Relaxed structures from a DFT study of Si3N4 (P63/m); β-Si3N4-type structure, in tension along [10-10]

They can include metastable forms, forms that only their symmetry keeps from distorting, and reference structures, such as a clean host or a free molecule. Many lattices were held, and may come from another functional.

The crystal (Si3N4), relaxed in r2SCAN with its tensile strain held at 1% and its other strains free:
{"group": "P2_1/m", "cell": {"a": 7.572, "b": 2.901, "c": 7.652, "beta": 119.65}, "sites": [["N", "2e", 0.0306, 0.25, 0.7009], ["N", "2e", 0.301, 0.25, 0.3331], ["N", "2e", 0.3284, 0.75, 0.0312], ["N", "2e", 0.3339, 0.75, 0.668], ["Si", "2e", 0.1752, 0.75, 0.7707], ["Si", "2e", 0.2323, 0.75, 0.409], ["Si", "2e", 0.405, 0.25, 0.1755]]}

The crystal (Si3N4), relaxed in r2SCAN with its tensile strain held at 2.5% and its other strains free:
{"group": "P2_1/m", "cell": {"a": 7.526, "b": 2.897, "c": 7.726, "beta": 119.13}, "sites": [["N", "2e", 0.0296, 0.25, 0.7011], ["N", "2e", 0.3035, 0.25, 0.3366], ["N", "2e", 0.3258, 0.75, 0.0314], ["N", "2e", 0.3347, 0.75, 0.6697], ["Si", "2e", 0.1749, 0.75, 0.7728], ["Si", "2e", 0.2346, 0.75, 0.413], ["Si", "2e", 0.4036, 0.25, 0.1758]]}

The crystal (Si3N4), relaxed in r2SCAN with its tensile strain held at 5% and its other strains free:
{"group": "P2_1/m", "cell": {"a": 7.45, "b": 2.891, "c": 7.849, "beta": 118.25}, "sites": [["N", "2e", 0.1641, 0.25, 0.8276], ["N", "2e", 0.178, 0.25, 0.4681], ["N", "2e", 0.1926, 0.75, 0.1578], ["N", "2e", 0.4717, 0.75, 0.7981], ["Si", "2e", 0.0987, 0.75, 0.3238], ["Si", "2e", 0.262, 0.25, 0.081], ["Si", "2e", 0.3255, 0.25, 0.7239]]}

The crystal (Si3N4), relaxed in r2SCAN with its tensile strain held at 7.5% and its other strains free:
{"group": "P2_1/m", "cell": {"a": 7.378, "b": 2.886, "c": 7.971, "beta": 117.38}, "sites": [["N", "2e", 0.0273, 0.25, 0.2035], ["N", "2e", 0.3104, 0.25, 0.8466], ["N", "2e", 0.3189, 0.75, 0.5328], ["N", "2e", 0.3367, 0.75, 0.1744], ["Si", "2e", 0.174, 0.75, 0.2792], ["Si", "2e", 0.2405, 0.75, 0.9238], ["Si", "2e", 0.3995, 0.25, 0.677]]}

The crystal (Si3N4), relaxed in r2SCAN with its tensile strain held at 10% and its other strains free:
{"group": "P2_1/m", "cell": {"a": 7.311, "b": 2.883, "c": 8.099, "beta": 116.58}, "sites": [["N", "2e", 0.026, 0.25, 0.2054], ["N", "2e", 0.314, 0.25, 0.8516], ["N", "2e", 0.316, 0.75, 0.5339], ["N", "2e", 0.3374, 0.75, 0.1764], ["Si", "2e", 0.1734, 0.75, 0.2821], ["Si", "2e", 0.243, 0.75, 0.9282], ["Si", "2e", 0.3977, 0.25, 0.6777]]}

The crystal (Si3N4), relaxed in r2SCAN with its tensile strain held at 12.5% and its other strains free:
{"group": "P2_1/m", "cell": {"a": 7.25, "b": 2.88, "c": 8.225, "beta": 115.76}, "sites": [["N", "2e", 0.0251, 0.25, 0.7077], ["N", "2e", 0.3144, 0.75, 0.0355], ["N", "2e", 0.3164, 0.25, 0.355], ["N", "2e", 0.3379, 0.75, 0.6779], ["Si", "2e", 0.173, 0.75, 0.7845], ["Si", "2e", 0.2445, 0.75, 0.4311], ["Si", "2e", 0.3966, 0.25, 0.1786]]}

The crystal (Si3N4), relaxed in r2SCAN with its tensile strain held at 15% and its other strains free:
{"group": "P2_1/m", "cell": {"a": 7.195, "b": 2.879, "c": 8.359, "beta": 115.05}, "sites": [["N", "2e", 0.0241, 0.25, 0.7105], ["N", "2e", 0.3129, 0.75, 0.0375], ["N", "2e", 0.3194, 0.25, 0.3592], ["N", "2e", 0.3382, 0.75, 0.6795], ["Si", "2e", 0.1723, 0.75, 0.7866], ["Si", "2e", 0.2461, 0.75, 0.4337], ["Si", "2e", 0.3956, 0.25, 0.1796]]}

The crystal (Si3N4), relaxed in r2SCAN with its tensile strain held at 17.5% and its other strains free:
{"group": "P2_1/m", "cell": {"a": 7.144, "b": 2.879, "c": 8.491, "beta": 114.33}, "sites": [["N", "2e", 0.0233, 0.25, 0.7128], ["N", "2e", 0.3127, 0.75, 0.0397], ["N", "2e", 0.3205, 0.25, 0.3608], ["N", "2e", 0.3387, 0.75, 0.6803], ["Si", "2e", 0.1719, 0.75, 0.7878], ["Si", "2e", 0.2467, 0.75, 0.4346], ["Si", "2e", 0.3949, 0.25, 0.1799]]}

The crystal (Si3N4), relaxed in r2SCAN with its tensile strain held at 20% and its other strains free:
{"group": "P2_1/m", "cell": {"a": 7.104, "b": 2.878, "c": 8.629, "beta": 113.7}, "sites": [["N", "2e", 0.0222, 0.25, 0.715], ["N", "2e", 0.3124, 0.75, 0.0431], ["N", "2e", 0.3229, 0.25, 0.364], ["N", "2e", 0.3393, 0.75, 0.6819], ["Si", "2e", 0.171, 0.75, 0.7881], ["Si", "2e", 0.2477, 0.75, 0.4355], ["Si", "2e", 0.3944, 0.25, 0.1808]]}

The crystal (Si3N4), relaxed in r2SCAN with its tensile strain held at 22.5% and its other strains free:
{"group": "P2_1/m", "cell": {"a": 7.091, "b": 2.879, "c": 8.775, "beta": 113.19}, "sites": [["N", "2e", 0.021, 0.25, 0.7155], ["N", "2e", 0.3142, 0.75, 0.0481], ["N", "2e", 0.3247, 0.25, 0.3663], ["N", "2e", 0.3398, 0.75, 0.6826], ["Si", "2e", 0.1697, 0.75, 0.7853], ["Si", "2e", 0.2483, 0.75, 0.4345], ["Si", "2e", 0.395, 0.25, 0.1817]]}

The crystal (Si3N4), relaxed in r2SCAN with its tensile strain held at 25% and its other strains free:
{"group": "P2_1/m", "cell": {"a": 7.576, "b": 2.897, "c": 8.827, "beta": 111.5}, "sites": [["N", "2e", 0.0459, 0.75, 0.3589], ["N", "2e", 0.2485, 0.75, 0.8915], ["N", "2e", 0.3068, 0.25, 0.6328], ["N", "2e", 0.3529, 0.25, 0.3334], ["Si", "2e", 0.169, 0.25, 0.4244], ["Si", "2e", 0.1973, 0.25, 0.7929], ["Si", "2e", 0.4604, 0.75, 0.3113]]}

The crystal (Si3N4), relaxed in r2SCAN with its tensile strain held at 23.75% and its other strains free:
{"group": "P2_1/m", "cell": {"a": 7.506, "b": 2.894, "c": 8.839, "beta": 112.89}, "sites": [["N", "2e", 0.1556, 0.75, 0.6693], ["N", "2e", 0.185, 0.75, 0.3577], ["N", "2e", 0.2464, 0.25, 0.0979], ["N", "2e", 0.4577, 0.25, 0.6378], ["Si", "2e", 0.0539, 0.25, 0.7007], ["Si", "2e", 0.2965, 0.75, 0.2011], ["Si", "2e", 0.3307, 0.75, 0.57]]}

The crystal (Si3N4), relaxed in r2SCAN with its tensile strain held at 23.13% and its other strains free, with forces of up to 0.10 eV/Å left:
{"group": "P2_1/m", "cell": {"a": 7.093, "b": 2.878, "c": 8.813, "beta": 113.09}, "sites": [["N", "2e", 0.0204, 0.25, 0.7141], ["N", "2e", 0.3151, 0.75, 0.0496], ["N", "2e", 0.3249, 0.25, 0.3663], ["N", "2e", 0.3401, 0.75, 0.6826], ["Si", "2e", 0.1689, 0.75, 0.7831], ["Si", "2e", 0.2489, 0.75, 0.4345], ["Si", "2e", 0.3952, 0.25, 0.1815]]}

The crystal (Si3N4), relaxed in r2SCAN with its tensile strain held at 21.88% and its other strains free:
{"group": "P2_1/m", "cell": {"a": 7.097, "b": 2.878, "c": 8.742, "beta": 113.36}, "sites": [["N", "2e", 0.1607, 0.25, 0.8192], ["N", "2e", 0.1753, 0.75, 0.1337], ["N", "2e", 0.1855, 0.25, 0.452], ["N", "2e", 0.4794, 0.75, 0.7869], ["Si", "2e", 0.1057, 0.75, 0.3182], ["Si", "2e", 0.2499, 0.25, 0.0632], ["Si", "2e", 0.3312, 0.25, 0.7168]]}

The crystal (Si3N4), relaxed in r2SCAN with its tensile strain held at 21.25% and its other strains free:
{"group": "P2_1/m", "cell": {"a": 7.096, "b": 2.878, "c": 8.702, "beta": 113.45}, "sites": [["N", "2e", 0.0211, 0.25, 0.2141], ["N", "2e", 0.3136, 0.75, 0.5461], ["N", "2e", 0.3241, 0.25, 0.8655], ["N", "2e", 0.3393, 0.75, 0.1814], ["Si", "2e", 0.1696, 0.75, 0.2853], ["Si", "2e", 0.2493, 0.75, 0.9364], ["Si", "2e", 0.3942, 0.25, 0.6814]]}

The crystal (Si3N4), relaxed in r2SCAN with its tensile strain held at 21.57% and its other strains free:
{"group": "P2_1/m", "cell": {"a": 7.094, "b": 2.878, "c": 8.722, "beta": 113.4}, "sites": [["N", "2e", 0.0208, 0.25, 0.7139], ["N", "2e", 0.3139, 0.75, 0.0469], ["N", "2e", 0.3244, 0.25, 0.3659], ["N", "2e", 0.3393, 0.75, 0.6812], ["Si", "2e", 0.1693, 0.75, 0.7845], ["Si", "2e", 0.2496, 0.75, 0.4365], ["Si", "2e", 0.3942, 0.25, 0.1815]]}

The crystal (Si3N4), relaxed in PBEsol with its tensile strain held at 1% and its other strains free:
{"group": "P2_1/m", "cell": {"a": 7.596, "b": 2.908, "c": 7.678, "beta": 119.64}, "sites": [["N", "2e", 0.0289, 0.25, 0.6996], ["N", "2e", 0.3025, 0.25, 0.3329], ["N", "2e", 0.3281, 0.75, 0.0297], ["N", "2e", 0.3339, 0.75, 0.668], ["Si", "2e", 0.1737, 0.75, 0.7691], ["Si", "2e", 0.2342, 0.75, 0.4095], ["Si", "2e", 0.4054, 0.25, 0.1741]]}

The crystal (Si3N4), relaxed in PBEsol with its tensile strain held at 2.5% and its other strains free:
{"group": "P2_1/m", "cell": {"a": 7.546, "b": 2.904, "c": 7.751, "beta": 119.11}, "sites": [["N", "2e", 0.0279, 0.25, 0.7], ["N", "2e", 0.3052, 0.25, 0.3367], ["N", "2e", 0.3254, 0.75, 0.0299], ["N", "2e", 0.3347, 0.75, 0.67], ["Si", "2e", 0.1734, 0.75, 0.7713], ["Si", "2e", 0.2367, 0.75, 0.4137], ["Si", "2e", 0.4039, 0.25, 0.1743]]}

The crystal (Si3N4), relaxed in PBEsol with its tensile strain held at 5% and its other strains free:
{"group": "P2_1/m", "cell": {"a": 7.468, "b": 2.897, "c": 7.874, "beta": 118.24}, "sites": [["N", "2e", 0.0265, 0.25, 0.7009], ["N", "2e", 0.3093, 0.25, 0.3424], ["N", "2e", 0.3216, 0.75, 0.0306], ["N", "2e", 0.3357, 0.75, 0.6726], ["Si", "2e", 0.173, 0.75, 0.775], ["Si", "2e", 0.2402, 0.75, 0.4199], ["Si", "2e", 0.4018, 0.25, 0.175]]}

The crystal (Si3N4), relaxed in PBEsol with its tensile strain held at 7.5% and its other strains free:
{"group": "P2_1/m", "cell": {"a": 7.392, "b": 2.892, "c": 7.996, "beta": 117.35}, "sites": [["N", "2e", 0.0255, 0.25, 0.7027], ["N", "2e", 0.3126, 0.25, 0.3472], ["N", "2e", 0.3185, 0.75, 0.0314], ["N", "2e", 0.3368, 0.75, 0.6748], ["Si", "2e", 0.1727, 0.75, 0.7784], ["Si", "2e", 0.2428, 0.75, 0.4251], ["Si", "2e", 0.3996, 0.25, 0.1757]]}

The crystal (Si3N4), relaxed in PBEsol with its tensile strain held at 10% and its other strains free:
{"group": "P2_1/m", "cell": {"a": 7.323, "b": 2.887, "c": 8.123, "beta": 116.54}, "sites": [["N", "2e", 0.0242, 0.25, 0.7047], ["N", "2e", 0.316, 0.75, 0.0327], ["N", "2e", 0.3162, 0.25, 0.3519], ["N", "2e", 0.3373, 0.75, 0.6765], ["Si", "2e", 0.1723, 0.75, 0.7815], ["Si", "2e", 0.245, 0.75, 0.429], ["Si", "2e", 0.3981, 0.25, 0.1766]]}

The crystal (Si3N4), relaxed in PBEsol with its tensile strain held at 12.5% and its other strains free:
{"group": "P2_1/m", "cell": {"a": 7.255, "b": 2.885, "c": 8.249, "beta": 115.71}, "sites": [["N", "2e", 0.0231, 0.25, 0.7074], ["N", "2e", 0.3141, 0.75, 0.0343], ["N", "2e", 0.3188, 0.25, 0.3555], ["N", "2e", 0.3376, 0.75, 0.6779], ["Si", "2e", 0.1718, 0.75, 0.7843], ["Si", "2e", 0.2467, 0.75, 0.4323], ["Si", "2e", 0.3968, 0.25, 0.1776]]}

The crystal (Si3N4), relaxed in PBEsol with its tensile strain held at 15% and its other strains free:
{"group": "P2_1/m", "cell": {"a": 7.188, "b": 2.884, "c": 8.383, "beta": 115.0}, "sites": [["N", "2e", 0.0218, 0.25, 0.71], ["N", "2e", 0.3125, 0.75, 0.036], ["N", "2e", 0.3212, 0.25, 0.3586], ["N", "2e", 0.3378, 0.75, 0.6793], ["Si", "2e", 0.171, 0.75, 0.7864], ["Si", "2e", 0.2486, 0.75, 0.435], ["Si", "2e", 0.3957, 0.25, 0.1783]]}

The crystal (Si3N4), relaxed in PBEsol with its tensile strain held at 17.5% and its other strains free:
{"group": "P2_1/m", "cell": {"a": 7.131, "b": 2.883, "c": 8.516, "beta": 114.27}, "sites": [["N", "2e", 0.0207, 0.25, 0.7132], ["N", "2e", 0.3118, 0.75, 0.0385], ["N", "2e", 0.3237, 0.25, 0.3618], ["N", "2e", 0.3379, 0.75, 0.6805], ["Si", "2e", 0.1703, 0.75, 0.7884], ["Si", "2e", 0.2498, 0.75, 0.4368], ["Si", "2e", 0.3951, 0.25, 0.1794]]}

The crystal (Si3N4), relaxed in PBEsol with its tensile strain held at 20% and its other strains free:
{"group": "P2_1/m", "cell": {"a": 7.078, "b": 2.884, "c": 8.661, "beta": 113.74}, "sites": [["N", "2e", 0.019, 0.25, 0.7159], ["N", "2e", 0.3105, 0.75, 0.0416], ["N", "2e", 0.3272, 0.25, 0.3664], ["N", "2e", 0.3385, 0.75, 0.6826], ["Si", "2e", 0.1694, 0.75, 0.7897], ["Si", "2e", 0.2516, 0.75, 0.439], ["Si", "2e", 0.3937, 0.25, 0.1801]]}

The crystal (Si3N4), relaxed in PBEsol with its tensile strain held at 25% and its other strains free:
{"group": "P2_1/m", "cell": {"a": 7.58, "b": 2.905, "c": 8.89, "beta": 111.95}, "sites": [["N", "2e", 0.1503, 0.75, 0.6622], ["N", "2e", 0.1909, 0.75, 0.3633], ["N", "2e", 0.2499, 0.25, 0.1046], ["N", "2e", 0.4579, 0.25, 0.6388], ["Si", "2e", 0.0435, 0.25, 0.6873], ["Si", "2e", 0.2991, 0.75, 0.2051], ["Si", "2e", 0.3335, 0.75, 0.5716]]}

The crystal (Si3N4), relaxed in PBEsol with its tensile strain held at 23.75% and its other strains free:
{"group": "P2_1/m", "cell": {"a": 7.029, "b": 2.885, "c": 8.886, "beta": 113.06}, "sites": [["N", "2e", 0.0166, 0.25, 0.2174], ["N", "2e", 0.3119, 0.75, 0.5475], ["N", "2e", 0.3307, 0.25, 0.8701], ["N", "2e", 0.3395, 0.75, 0.1841], ["Si", "2e", 0.1674, 0.75, 0.2869], ["Si", "2e", 0.2538, 0.75, 0.9394], ["Si", "2e", 0.3933, 0.25, 0.6806]]}

The crystal (Si3N4), relaxed in PBEsol with its tensile strain held at 23.75% and its other strains free:
{"group": "P2_1/m", "cell": {"a": 7.498, "b": 2.9, "c": 8.859, "beta": 112.76}, "sites": [["N", "2e", 0.04, 0.75, 0.3631], ["N", "2e", 0.2546, 0.75, 0.9069], ["N", "2e", 0.3158, 0.25, 0.6455], ["N", "2e", 0.3429, 0.25, 0.3325], ["Si", "2e", 0.1684, 0.25, 0.4328], ["Si", "2e", 0.2054, 0.25, 0.8011], ["Si", "2e", 0.4431, 0.75, 0.2967]]}

The crystal (Si3N4), relaxed in PBEsol with its tensile strain held at 23.13% and its other strains free:
{"group": "P2_1/m", "cell": {"a": 7.055, "b": 2.884, "c": 8.851, "beta": 113.2}, "sites": [["N", "2e", 0.0166, 0.25, 0.7137], ["N", "2e", 0.3139, 0.75, 0.0488], ["N", "2e", 0.33, 0.25, 0.3694], ["N", "2e", 0.3384, 0.75, 0.681], ["Si", "2e", 0.1661, 0.75, 0.7832], ["Si", "2e", 0.2556, 0.75, 0.4407], ["Si", "2e", 0.3942, 0.25, 0.1818]]}

The crystal (Si3N4), relaxed in PBEsol with its tensile strain held at 21.91% and its other strains free, with forces of up to 0.15 eV/Å left:
{"group": "P2_1/m", "cell": {"a": 7.073, "b": 2.883, "c": 8.771, "beta": 113.32}, "sites": [["N", "2e", 0.0177, 0.25, 0.7154], ["N", "2e", 0.3128, 0.75, 0.0454], ["N", "2e", 0.3287, 0.25, 0.3679], ["N", "2e", 0.3392, 0.75, 0.683], ["Si", "2e", 0.1677, 0.75, 0.7865], ["Si", "2e", 0.2529, 0.75, 0.4392], ["Si", "2e", 0.3943, 0.25, 0.181]]}

The crystal (Si3N4), relaxed in PBEsol with its tensile strain held at 20.96% and its other strains free:
{"group": "P2_1/m", "cell": {"a": 7.075, "b": 2.882, "c": 8.715, "beta": 113.52}, "sites": [["N", "2e", 0.0184, 0.25, 0.7151], ["N", "2e", 0.3119, 0.75, 0.0435], ["N", "2e", 0.3276, 0.25, 0.3665], ["N", "2e", 0.3386, 0.75, 0.6822], ["Si", "2e", 0.1687, 0.75, 0.7879], ["Si", "2e", 0.2523, 0.75, 0.4388], ["Si", "2e", 0.3943, 0.25, 0.1804]]}

The crystal (Si3N4), relaxed in PBEsol with its tensile strain held at 21.43% and its other strains free:
{"group": "P2_1/m", "cell": {"a": 7.071, "b": 2.882, "c": 8.744, "beta": 113.44}, "sites": [["N", "2e", 0.0181, 0.25, 0.715], ["N", "2e", 0.3122, 0.75, 0.0444], ["N", "2e", 0.3282, 0.25, 0.3672], ["N", "2e", 0.3388, 0.75, 0.6823], ["Si", "2e", 0.1683, 0.75, 0.7871], ["Si", "2e", 0.2529, 0.75, 0.4391], ["Si", "2e", 0.3942, 0.25, 0.1805]]}

The crystal (Si3N4), relaxed in PBEsol with its tensile strain held at 22.5% and its other strains free:
{"group": "P2_1/m", "cell": {"a": 7.055, "b": 2.882, "c": 8.81, "beta": 113.27}, "sites": [["N", "2e", 0.0167, 0.25, 0.7146], ["N", "2e", 0.3128, 0.75, 0.047], ["N", "2e", 0.3299, 0.25, 0.3688], ["N", "2e", 0.3385, 0.75, 0.6818], ["Si", "2e", 0.167, 0.75, 0.7853], ["Si", "2e", 0.2546, 0.75, 0.4403], ["Si", "2e", 0.3938, 0.25, 0.1811]]}

The crystal (Si3N4), relaxed in RPBE with its tensile strain held at 1% and its other strains free:
{"group": "P2_1/m", "cell": {"a": 7.665, "b": 2.935, "c": 7.746, "beta": 119.65}, "sites": [["N", "2e", 0.0322, 0.75, 0.3326], ["N", "2e", 0.2967, 0.75, 0.9685], ["N", "2e", 0.3292, 0.25, 0.2985], ["N", "2e", 0.3341, 0.25, 0.6679], ["Si", "2e", 0.1768, 0.25, 0.4089], ["Si", "2e", 0.2294, 0.25, 0.8243], ["Si", "2e", 0.4044, 0.75, 0.229]]}

The crystal (Si3N4), relaxed in RPBE with its tensile strain held at 2.5% and its other strains free:
{"group": "P2_1/m", "cell": {"a": 7.62, "b": 2.93, "c": 7.821, "beta": 119.13}, "sites": [["N", "2e", 0.1654, 0.25, 0.8304], ["N", "2e", 0.1743, 0.25, 0.4684], ["N", "2e", 0.1969, 0.75, 0.1637], ["N", "2e", 0.4701, 0.75, 0.7982], ["Si", "2e", 0.0962, 0.75, 0.3241], ["Si", "2e", 0.2657, 0.25, 0.0872], ["Si", "2e", 0.3249, 0.25, 0.727]]}

The crystal (Si3N4), relaxed in RPBE with its tensile strain held at 5% and its other strains free:
{"group": "P2_1/m", "cell": {"a": 7.544, "b": 2.925, "c": 7.946, "beta": 118.27}, "sites": [["N", "2e", 0.1642, 0.25, 0.8278], ["N", "2e", 0.1781, 0.25, 0.468], ["N", "2e", 0.1931, 0.75, 0.1583], ["N", "2e", 0.4715, 0.75, 0.7972], ["Si", "2e", 0.0984, 0.75, 0.3237], ["Si", "2e", 0.2623, 0.25, 0.0814], ["Si", "2e", 0.3254, 0.25, 0.7239]]}

The crystal (Si3N4), relaxed in RPBE with its tensile strain held at 7.5% and its other strains free:
{"group": "P2_1/m", "cell": {"a": 7.476, "b": 2.919, "c": 8.073, "beta": 117.43}, "sites": [["N", "2e", 0.0275, 0.25, 0.7042], ["N", "2e", 0.3103, 0.25, 0.3462], ["N", "2e", 0.3191, 0.75, 0.0329], ["N", "2e", 0.3364, 0.75, 0.6738], ["Si", "2e", 0.1743, 0.75, 0.7792], ["Si", "2e", 0.2401, 0.75, 0.423], ["Si", "2e", 0.4001, 0.25, 0.1771]]}

The crystal (Si3N4), relaxed in RPBE with its tensile strain held at 10% and its other strains free:
{"group": "P2_1/m", "cell": {"a": 7.411, "b": 2.916, "c": 8.203, "beta": 116.64}, "sites": [["N", "2e", 0.0263, 0.25, 0.7061], ["N", "2e", 0.3133, 0.25, 0.3505], ["N", "2e", 0.3166, 0.75, 0.0341], ["N", "2e", 0.3371, 0.75, 0.6758], ["Si", "2e", 0.1738, 0.75, 0.7819], ["Si", "2e", 0.2424, 0.75, 0.427], ["Si", "2e", 0.3985, 0.25, 0.1777]]}

The crystal (Si3N4), relaxed in RPBE with its tensile strain held at 12.5% and its other strains free:
{"group": "P2_1/m", "cell": {"a": 7.353, "b": 2.914, "c": 8.336, "beta": 115.9}, "sites": [["N", "2e", 0.1623, 0.25, 0.8227], ["N", "2e", 0.1838, 0.75, 0.1457], ["N", "2e", 0.1853, 0.25, 0.4644], ["N", "2e", 0.4747, 0.75, 0.7917], ["Si", "2e", 0.1027, 0.75, 0.3216], ["Si", "2e", 0.2557, 0.25, 0.07], ["Si", "2e", 0.3266, 0.25, 0.7159]]}

The crystal (Si3N4), relaxed in RPBE with its tensile strain held at 15% and its other strains free:
{"group": "P2_1/m", "cell": {"a": 7.299, "b": 2.913, "c": 8.468, "beta": 115.16}, "sites": [["N", "2e", 0.0244, 0.25, 0.7106], ["N", "2e", 0.3137, 0.75, 0.0374], ["N", "2e", 0.3182, 0.25, 0.3571], ["N", "2e", 0.3383, 0.75, 0.6787], ["Si", "2e", 0.1728, 0.75, 0.7857], ["Si", "2e", 0.2456, 0.75, 0.432], ["Si", "2e", 0.3962, 0.25, 0.1789]]}

The crystal (Si3N4), relaxed in RPBE with its tensile strain held at 17.5% and its other strains free:
{"group": "P2_1/m", "cell": {"a": 7.253, "b": 2.912, "c": 8.61, "beta": 114.55}, "sites": [["N", "2e", 0.161, 0.25, 0.3203], ["N", "2e", 0.18, 0.75, 0.6407], ["N", "2e", 0.1868, 0.25, 0.9605], ["N", "2e", 0.4766, 0.75, 0.2873], ["Si", "2e", 0.1046, 0.75, 0.8209], ["Si", "2e", 0.2534, 0.25, 0.5672], ["Si", "2e", 0.3277, 0.25, 0.2138]]}

The crystal (Si3N4), relaxed in RPBE with its tensile strain held at 22.5% and its other strains free:
{"group": "P2_1/m", "cell": {"a": 7.61, "b": 2.923, "c": 8.89, "beta": 113.38}, "sites": [["N", "2e", 0.0419, 0.75, 0.8619], ["N", "2e", 0.2538, 0.75, 0.408], ["N", "2e", 0.3166, 0.25, 0.1456], ["N", "2e", 0.3431, 0.25, 0.8291], ["Si", "2e", 0.1704, 0.25, 0.9305], ["Si", "2e", 0.2045, 0.25, 0.3019], ["Si", "2e", 0.4436, 0.75, 0.795]]}

The crystal (Si3N4), relaxed in RPBE with its tensile strain held at 21.88% and its other strains free:
{"group": "P2_1/m", "cell": {"a": 7.217, "b": 2.911, "c": 8.867, "beta": 113.63}, "sites": [["N", "2e", 0.16, 0.25, 0.3183], ["N", "2e", 0.176, 0.75, 0.6358], ["N", "2e", 0.1853, 0.25, 0.9534], ["N", "2e", 0.4783, 0.75, 0.2855], ["Si", "2e", 0.1041, 0.75, 0.8198], ["Si", "2e", 0.2521, 0.25, 0.5676], ["Si", "2e", 0.3293, 0.25, 0.2164]]}

The crystal (Si3N4), relaxed in RPBE with its tensile strain held at 21.88% and its other strains free:
{"group": "P2_1/m", "cell": {"a": 7.542, "b": 2.919, "c": 8.872, "beta": 113.74}, "sites": [["N", "2e", 0.0413, 0.75, 0.3618], ["N", "2e", 0.2569, 0.75, 0.917], ["N", "2e", 0.3202, 0.25, 0.6516], ["N", "2e", 0.3391, 0.25, 0.3248], ["Si", "2e", 0.1728, 0.25, 0.4326], ["Si", "2e", 0.2072, 0.25, 0.8063], ["Si", "2e", 0.4342, 0.75, 0.282]]}

The crystal (Si3N4), relaxed in RPBE with its tensile strain held at 21.25% and its other strains free:
{"group": "P2_1/m", "cell": {"a": 7.227, "b": 2.91, "c": 8.832, "beta": 113.79}, "sites": [["N", "2e", 0.0212, 0.25, 0.7119], ["N", "2e", 0.3154, 0.75, 0.0473], ["N", "2e", 0.3239, 0.25, 0.3642], ["N", "2e", 0.3393, 0.75, 0.6799], ["Si", "2e", 0.1696, 0.75, 0.7811], ["Si", "2e", 0.2496, 0.75, 0.4344], ["Si", "2e", 0.3956, 0.25, 0.1808]]}

The crystal (Si3N4), relaxed in RPBE with its tensile strain held at 20% and its other strains free:
{"group": "P2_1/m", "cell": {"a": 7.228, "b": 2.91, "c": 8.755, "beta": 113.99}, "sites": [["N", "2e", 0.1608, 0.25, 0.8196], ["N", "2e", 0.1771, 0.75, 0.137], ["N", "2e", 0.1861, 0.25, 0.4559], ["N", "2e", 0.478, 0.75, 0.7868], ["Si", "2e", 0.1046, 0.75, 0.3198], ["Si", "2e", 0.2516, 0.25, 0.0659], ["Si", "2e", 0.3292, 0.25, 0.7157]]}
